Relaxed crystal structures

RbRh2H7 (Cmmm), relaxed in r2SCAN+rVV10:
{"group": "Cmmm", "cell": {"a": 5.393, "b": 9.782, "c": 3.452}, "sites": [["Rb", "2a", 0, 0, 0], ["Rh", "4j", 0, 0.3146, 0.5], ["H", "2c", 0.5, 0, 0.5], ["H", "4i", 0, 0.3321, 0], ["H", "8q", 0.1893, 0.165, 0.5]]}

RbRh2P2 (I4/mmm), relaxed in r2SCAN+rVV10:
{"group": "I4/mmm", "cell": {"a": 3.894, "c": 13.604}, "sites": [["Rb", "2a", 0, 0, 0], ["Rh", "4d", 0, 0.5, 0.25], ["P", "4e", 0, 0, 0.3432]]}

RbC4H (R-3m), relaxed in r2SCAN+rVV10:
{"group": "R-3m", "cell": {"a": 4.91, "c": 28.401}, "sites": [["Rb", "6c", 0, 0, 0.1135], ["H", "6c", 0, 0, 0.2156], ["C", "6c", 0, 0, 0.3335], ["C", "18h", 0.1667, 0.8333, 0.0001]]}

Rb2C6H (R-3m), relaxed in r2SCAN+rVV10:
{"group": "R-3m", "cell": {"a": 4.301, "c": 26.576}, "sites": [["Rb", "6c", 0, 0, 0.104], ["H", "3b", 0, 0, 0.5], ["C", "18f", 0.3333, 0, 0]]}

Rb2C6H (R-3m), relaxed in PBE:
{"group": "R-3m", "cell": {"a": 4.322, "c": 27.471}, "sites": [["Rb", "6c", 0, 0, 0.1035], ["H", "3b", 0, 0, 0.5], ["C", "18f", 0.3333, 0, 0]]}

Rb2PdH3 (Immm), relaxed in r2SCAN+rVV10:
{"group": "Immm", "cell": {"a": 3.813, "b": 4.51, "c": 12.886}, "sites": [["Pd", "2a", 0, 0, 0], ["H", "2b", 0.5, 0, 0], ["H", "4i", 0, 0, 0.1319], ["Rb", "4i", 0, 0, 0.3607]]}

RbPdH2 (P4/mmm), relaxed in r2SCAN+rVV10:
{"group": "P4/mmm", "cell": {"a": 3.587, "c": 4.697}, "sites": [["Pd", "1a", 0, 0, 0], ["H", "2f", 0, 0.5, 0], ["Rb", "1d", 0.5, 0.5, 0.5]]}

MgRhH (P4/mmm), relaxed in r2SCAN+rVV10:
{"group": "P4/mmm", "cell": {"a": 6.395, "c": 3.189}, "sites": [["Rh", "4j", 0.266, 0.266, 0], ["H", "4l", 0.2591, 0, 0], ["Mg", "1b", 0, 0, 0.5], ["Mg", "1d", 0.5, 0.5, 0.5], ["Mg", "2e", 0, 0.5, 0.5]]}

Rb3C6H2 (R-3m), relaxed in r2SCAN+rVV10:
{"group": "R-3m", "cell": {"a": 4.3, "c": 36.63}, "sites": [["Rb", "6c", 0, 0, 0.0753], ["Rb", "3b", 0, 0, 0.5], ["H", "6c", 0, 0, 0.2132], ["C", "18f", 0.3333, 0, 0]]}

Rb2H (R-3m), relaxed in r2SCAN+rVV10:
{"group": "R-3m", "cell": {"a": 4.389, "c": 23.485}, "sites": [["H", "3a", 0, 0, 0], ["Rb", "6c", 0, 0, 0.2608]]}

Rb3Pd2H5 (Immm), relaxed in r2SCAN+rVV10:
{"group": "Immm", "cell": {"a": 3.724, "b": 4.605, "c": 20.025}, "sites": [["H", "2a", 0, 0, 0], ["Pd", "4i", 0, 0, 0.0889], ["H", "4j", 0.5, 0, 0.0888], ["H", "4i", 0, 0, 0.1738], ["Rb", "4i", 0, 0, 0.3226], ["Rb", "2c", 0.5, 0.5, 0]]}

Rb2C6H (P-3m1), relaxed in r2SCAN+rVV10:
{"group": "P-3m1", "cell": {"a": 4.301, "c": 8.844}, "sites": [["Rb", "2d", "1/3", "2/3", 0.3119], ["H", "1b", 0, 0, 0.5], ["C", "6g", 0.3333, 0, 0]]}

Rb2C6H (P-3m1), relaxed in r2SCAN+rVV10:
{"group": "P-3m1", "cell": {"a": 4.3, "c": 17.787}, "sites": [["Rb", "1a", 0, 0, 0], ["Rb", "1b", 0, 0, 0.5], ["Rb", "2d", "1/3", "2/3", 0.3116], ["H", "2d", "1/3", "2/3", 0.5956], ["C", "12j", 0.3334, 0, 0.1564]]}
